Relaxed crystal structures

Cu2ZnGeTe2S2 (C2), relaxed in r2SCAN+rVV10:
{"group": "C2", "cell": {"a": 7.925, "b": 11.19, "c": 5.648, "beta": 134.48}, "sites": [["Cu", "2a", 0, 0.026, 0], ["Ge", "2a", 0, 0.509, 0], ["Cu", "2b", 0, 0.2255, 0.5], ["Zn", "2b", 0, 0.7342, 0.5], ["S", "4c", 0.2561, 0.1266, -0.0047], ["Te", "4c", 0.2478, 0.8766, 0.4796]]}
